Relaxed structures from a DFT study of Mo(NO) adsorbed on Mo(110)

They can include metastable forms and reference structures, such as a clean host or a free molecule. Learned potentials proposed many of the starting structures, and made any amorphous part.

A slab (Mo65NO), relaxed in rev-vdW-DF2 with the first 32 atoms held:
67
Lattice="10.9074 0 0 -3.6358 10.2836 0 0 0 22.5" pbc="T T F"
Mo 0 0 6
Mo 2.727 0 6
Mo 5.454 0 6
Mo 8.181 0 6
Mo -0.909 2.571 6
Mo 1.818 2.571 6
Mo 4.545 2.571 6
Mo 7.272 2.571 6
Mo -1.818 5.142 6
Mo 0.909 5.142 6
Mo 3.636 5.142 6
Mo 6.363 5.142 6
Mo -2.727 7.713 6
Mo 0 7.713 6
Mo 2.727 7.713 6
Mo 5.454 7.713 6
Mo 0.909 1.285 8.226
Mo 3.636 1.285 8.226
Mo 6.363 1.285 8.226
Mo 9.089 1.285 8.226
Mo 0 3.856 8.226
Mo 2.727 3.856 8.226
Mo 5.454 3.856 8.226
Mo 8.181 3.856 8.226
Mo -0.909 6.427 8.226
Mo 1.818 6.427 8.226
Mo 4.545 6.427 8.226
Mo 7.272 6.427 8.226
Mo -1.818 8.998 8.226
Mo 0.909 8.998 8.226
Mo 3.636 8.998 8.226
Mo 6.363 8.998 8.226
Mo 7.24 2.527 10.409
Mo 3.635 5.14 10.448
Mo 6.351 5.118 10.446
Mo 0.015 7.748 10.445
Mo 2.748 7.712 10.449
Mo 0.003 0.004 10.461
Mo 2.711 0.016 10.467
Mo 1.803 2.579 10.469
Mo 4.524 2.568 10.465
Mo 9.981 2.575 10.462
Mo -1.806 5.159 10.464
Mo 0.915 5.159 10.454
Mo -2.707 7.709 10.503
Mo 5.472 7.702 10.464
Mo 1.813 10.28 10.464
Mo 4.554 10.271 10.46
Mo 0.903 1.288 12.627
Mo 3.622 1.288 12.604
Mo 6.359 1.296 12.57
Mo 9.112 1.267 12.627
Mo 8.101 3.734 12.581
Mo 2.727 3.858 12.614
Mo 5.394 3.873 12.611
Mo 1.875 6.425 12.593
Mo 4.574 6.428 12.608
Mo 0.952 9.022 12.554
Mo 3.654 9.003 12.6
Mo 6.348 9.011 12.621
Mo -0.008 3.922 12.7
Mo 7.252 6.441 12.716
Mo -0.738 6.494 12.693
Mo -1.903 9.039 12.676
N -2.293 6.515 14.245
O -1.402 7.656 14.316
Mo 9.182 4.638 14.493

A slab (Mo65NO), relaxed in rev-vdW-DF2 with the first 32 atoms held:
67
Lattice="10.9074 0 0 -3.6358 10.2836 0 0 0 22.5" pbc="T T F"
Mo 0 0 6
Mo 2.727 0 6
Mo 5.454 0 6
Mo 8.181 0 6
Mo -0.909 2.571 6
Mo 1.818 2.571 6
Mo 4.545 2.571 6
Mo 7.272 2.571 6
Mo -1.818 5.142 6
Mo 0.909 5.142 6
Mo 3.636 5.142 6
Mo 6.363 5.142 6
Mo -2.727 7.713 6
Mo 0 7.713 6
Mo 2.727 7.713 6
Mo 5.454 7.713 6
Mo 0.909 1.285 8.226
Mo 3.636 1.285 8.226
Mo 6.363 1.285 8.226
Mo 9.089 1.285 8.226
Mo 0 3.856 8.226
Mo 2.727 3.856 8.226
Mo 5.454 3.856 8.226
Mo 8.181 3.856 8.226
Mo -0.909 6.427 8.226
Mo 1.818 6.427 8.226
Mo 4.545 6.427 8.226
Mo 7.272 6.427 8.226
Mo -1.818 8.998 8.226
Mo 0.909 8.998 8.226
Mo 3.636 8.998 8.226
Mo 6.363 8.998 8.226
Mo 4.545 2.571 10.444
Mo 0.924 5.138 10.446
Mo 3.625 5.16 10.446
Mo 6.392 5.171 10.429
Mo -0.923 10.266 10.438
Mo -0.908 2.579 10.486
Mo 1.815 2.571 10.484
Mo 7.281 2.58 10.504
Mo -1.788 5.133 10.464
Mo -2.723 7.71 10.468
Mo 0.007 7.704 10.474
Mo 2.725 7.712 10.46
Mo 5.451 7.717 10.458
Mo 1.816 10.274 10.462
Mo 4.549 10.274 10.453
Mo 7.268 10.277 10.464
Mo 1.019 1.219 12.614
Mo 5.352 3.957 12.573
Mo -0.915 6.366 12.581
Mo 1.821 6.383 12.62
Mo 7.264 6.416 12.572
Mo 4.51 6.461 12.612
Mo -1.788 9.02 12.593
Mo 0.943 8.985 12.606
Mo 3.663 9.016 12.618
Mo 6.366 9.007 12.616
Mo 6.458 1.245 12.696
Mo 9.199 1.217 12.669
Mo 3.69 1.31 12.671
Mo -0.045 3.84 12.72
Mo 2.638 3.869 12.672
Mo 8.025 3.832 12.776
O 9.522 2.828 13.85
N 6.573 2.9 13.937
Mo 4.675 2.572 14.488

A slab (Mo65NO), relaxed in rev-vdW-DF2 with the first 32 atoms held:
67
Lattice="10.9074 0 0 -3.6358 10.2836 0 0 0 22.5" pbc="T T F"
Mo 0 0 6
Mo 2.727 0 6
Mo 5.454 0 6
Mo 8.181 0 6
Mo -0.909 2.571 6
Mo 1.818 2.571 6
Mo 4.545 2.571 6
Mo 7.272 2.571 6
Mo -1.818 5.142 6
Mo 0.909 5.142 6
Mo 3.636 5.142 6
Mo 6.363 5.142 6
Mo -2.727 7.713 6
Mo 0 7.713 6
Mo 2.727 7.713 6
Mo 5.454 7.713 6
Mo 0.909 1.285 8.226
Mo 3.636 1.285 8.226
Mo 6.363 1.285 8.226
Mo 9.089 1.285 8.226
Mo 0 3.856 8.226
Mo 2.727 3.856 8.226
Mo 5.454 3.856 8.226
Mo 8.181 3.856 8.226
Mo -0.909 6.427 8.226
Mo 1.818 6.427 8.226
Mo 4.545 6.427 8.226
Mo 7.272 6.427 8.226
Mo -1.818 8.998 8.226
Mo 0.909 8.998 8.226
Mo 3.636 8.998 8.226
Mo 6.363 8.998 8.226
Mo 1.819 2.573 10.445
Mo 4.564 2.59 10.441
Mo 9.987 2.561 10.45
Mo 3.653 5.17 10.437
Mo 8.183 7.694 10.44
Mo 7.273 10.237 10.442
Mo 5.45 0.009 10.472
Mo 7.277 2.575 10.454
Mo -1.806 5.138 10.471
Mo 0.92 5.149 10.465
Mo 6.374 5.143 10.471
Mo -0.022 7.722 10.489
Mo 2.721 7.724 10.454
Mo 5.451 7.711 10.47
Mo -0.917 10.279 10.486
Mo 4.535 10.281 10.463
Mo 0.829 1.315 12.607
Mo 6.33 1.278 12.615
Mo 9.065 1.31 12.603
Mo 5.475 3.829 12.604
Mo 8.196 3.846 12.62
Mo 2.728 3.853 12.632
Mo -0.92 6.435 12.612
Mo 1.805 6.396 12.635
Mo 4.519 6.412 12.576
Mo 7.298 6.433 12.593
Mo 0.994 8.934 12.603
Mo 3.638 8.991 12.615
Mo 6.389 8.996 12.566
Mo 3.695 1.246 12.71
Mo -0.023 3.866 12.687
Mo -1.824 9.035 12.824
N 2.314 0.602 14.08
Mo 1.752 2.58 14.463
O -1.509 9.633 14.71

A slab (Mo65NO), relaxed in rev-vdW-DF2 with the first 32 atoms held:
67
Lattice="10.9074 0 0 -3.6358 10.2836 0 0 0 22.5" pbc="T T F"
Mo 0 0 6
Mo 2.727 0 6
Mo 5.454 0 6
Mo 8.181 0 6
Mo -0.909 2.571 6
Mo 1.818 2.571 6
Mo 4.545 2.571 6
Mo 7.272 2.571 6
Mo -1.818 5.142 6
Mo 0.909 5.142 6
Mo 3.636 5.142 6
Mo 6.363 5.142 6
Mo -2.727 7.713 6
Mo 0 7.713 6
Mo 2.727 7.713 6
Mo 5.454 7.713 6
Mo 0.909 1.285 8.226
Mo 3.636 1.285 8.226
Mo 6.363 1.285 8.226
Mo 9.089 1.285 8.226
Mo 0 3.856 8.226
Mo 2.727 3.856 8.226
Mo 5.454 3.856 8.226
Mo 8.181 3.856 8.226
Mo -0.909 6.427 8.226
Mo 1.818 6.427 8.226
Mo 4.545 6.427 8.226
Mo 7.272 6.427 8.226
Mo -1.818 8.998 8.226
Mo 0.909 8.998 8.226
Mo 3.636 8.998 8.226
Mo 6.363 8.998 8.226
Mo 4.565 2.585 10.441
Mo 7.276 2.577 10.449
Mo 8.186 7.686 10.44
Mo 7.263 10.242 10.436
Mo 5.449 0.008 10.469
Mo 8.172 0.002 10.46
Mo 1.824 2.575 10.454
Mo 9.988 2.569 10.458
Mo -1.807 5.139 10.464
Mo 0.914 5.147 10.469
Mo 6.373 5.14 10.468
Mo 3.646 5.162 10.45
Mo -0.009 7.712 10.476
Mo 2.724 7.719 10.46
Mo 5.45 7.711 10.468
Mo -0.923 10.282 10.488
Mo 0.815 1.312 12.605
Mo 6.333 1.279 12.615
Mo 9.041 1.307 12.6
Mo 5.494 3.833 12.605
Mo 2.743 3.867 12.627
Mo 8.196 3.861 12.619
Mo 1.798 6.426 12.645
Mo 4.531 6.414 12.573
Mo -0.904 6.464 12.621
Mo 7.311 6.455 12.594
Mo 1.005 8.937 12.605
Mo 3.644 9.001 12.615
Mo 6.377 8.998 12.565
Mo 3.677 1.271 12.716
Mo -0.032 3.889 12.69
Mo -1.775 9.08 12.725
N 2.277 0.375 14.049
Mo 1.821 2.466 14.462
O 2.24 0.684 15.395

A slab (Mo65NO), relaxed in rev-vdW-DF2 with the first 32 atoms held:
67
Lattice="10.9074 0 0 -3.6358 10.2836 0 0 0 22.5" pbc="T T F"
Mo 0 0 6
Mo 2.727 0 6
Mo 5.454 0 6
Mo 8.181 0 6
Mo -0.909 2.571 6
Mo 1.818 2.571 6
Mo 4.545 2.571 6
Mo 7.272 2.571 6
Mo -1.818 5.142 6
Mo 0.909 5.142 6
Mo 3.636 5.142 6
Mo 6.363 5.142 6
Mo -2.727 7.713 6
Mo 0 7.713 6
Mo 2.727 7.713 6
Mo 5.454 7.713 6
Mo 0.909 1.285 8.226
Mo 3.636 1.285 8.226
Mo 6.363 1.285 8.226
Mo 9.089 1.285 8.226
Mo 0 3.856 8.226
Mo 2.727 3.856 8.226
Mo 5.454 3.856 8.226
Mo 8.181 3.856 8.226
Mo -0.909 6.427 8.226
Mo 1.818 6.427 8.226
Mo 4.545 6.427 8.226
Mo 7.272 6.427 8.226
Mo -1.818 8.998 8.226
Mo 0.909 8.998 8.226
Mo 3.636 8.998 8.226
Mo 6.363 8.998 8.226
Mo 0.01 0.023 10.442
Mo 4.525 2.554 10.434
Mo 3.622 5.107 10.438
Mo 5.458 0.002 10.459
Mo 8.187 0.008 10.467
Mo -0.91 2.571 10.453
Mo 1.815 2.568 10.465
Mo 7.261 2.577 10.488
Mo 0.9 5.141 10.459
Mo 6.347 5.138 10.48
Mo 9.079 5.147 10.474
Mo -2.723 7.738 10.453
Mo 0.001 7.712 10.454
Mo 2.721 7.711 10.465
Mo 5.47 7.713 10.453
Mo -0.905 10.278 10.47
Mo 0.89 1.274 12.581
Mo 3.652 1.315 12.59
Mo 6.372 1.266 12.602
Mo 9.066 1.277 12.637
Mo -0.001 3.846 12.607
Mo 2.77 3.872 12.584
Mo -0.896 6.431 12.601
Mo 1.761 6.454 12.621
Mo 4.466 6.476 12.637
Mo -1.795 9.002 12.603
Mo 0.924 9.005 12.617
Mo 8.29 3.797 12.681
Mo 5.447 3.921 12.708
Mo 7.337 6.4 12.722
Mo 3.579 9.048 12.662
Mo 6.353 8.981 12.654
N 6.872 4.706 13.926
Mo 5.605 7.461 14.44
O 6.989 5.847 14.77

A slab (Mo65NO), relaxed in rev-vdW-DF2 with the first 32 atoms held:
67
Lattice="10.9074 0 0 -3.6358 10.2836 0 0 0 22.5" pbc="T T F"
Mo 0 0 6
Mo 2.727 0 6
Mo 5.454 0 6
Mo 8.181 0 6
Mo -0.909 2.571 6
Mo 1.818 2.571 6
Mo 4.545 2.571 6
Mo 7.272 2.571 6
Mo -1.818 5.142 6
Mo 0.909 5.142 6
Mo 3.636 5.142 6
Mo 6.363 5.142 6
Mo -2.727 7.713 6
Mo 0 7.713 6
Mo 2.727 7.713 6
Mo 5.454 7.713 6
Mo 0.909 1.285 8.226
Mo 3.636 1.285 8.226
Mo 6.363 1.285 8.226
Mo 9.089 1.285 8.226
Mo 0 3.856 8.226
Mo 2.727 3.856 8.226
Mo 5.454 3.856 8.226
Mo 8.181 3.856 8.226
Mo -0.909 6.427 8.226
Mo 1.818 6.427 8.226
Mo 4.545 6.427 8.226
Mo 7.272 6.427 8.226
Mo -1.818 8.998 8.226
Mo 0.909 8.998 8.226
Mo 3.636 8.998 8.226
Mo 6.363 8.998 8.226
Mo 0.922 5.177 10.438
Mo 0.019 7.73 10.434
Mo 4.534 10.261 10.442
Mo 5.45 0.006 10.47
Mo 7.268 2.546 10.452
Mo 1.823 2.573 10.465
Mo 4.544 2.571 10.454
Mo 9.983 2.571 10.452
Mo -1.803 5.146 10.48
Mo 3.645 5.142 10.459
Mo 6.373 5.137 10.474
Mo -2.716 7.707 10.488
Mo 2.73 7.716 10.465
Mo 5.454 7.712 10.453
Mo -0.913 10.282 10.459
Mo 7.266 10.276 10.467
Mo 3.62 1.279 12.617
Mo 6.34 1.282 12.603
Mo 0.078 3.808 12.636
Mo 2.784 3.829 12.621
Mo 5.441 3.853 12.601
Mo 1.774 6.412 12.584
Mo 4.546 6.438 12.607
Mo -1.828 9.018 12.602
Mo 0.892 8.969 12.59
Mo 3.654 9.009 12.581
Mo 6.386 9.006 12.637
Mo 0.965 1.237 12.662
Mo 9.099 1.303 12.655
Mo 8.115 3.884 12.723
Mo -0.903 6.363 12.707
Mo 7.162 6.487 12.681
N 8.581 5.579 13.926
Mo 9.848 2.822 14.439
O 8.464 4.436 14.769
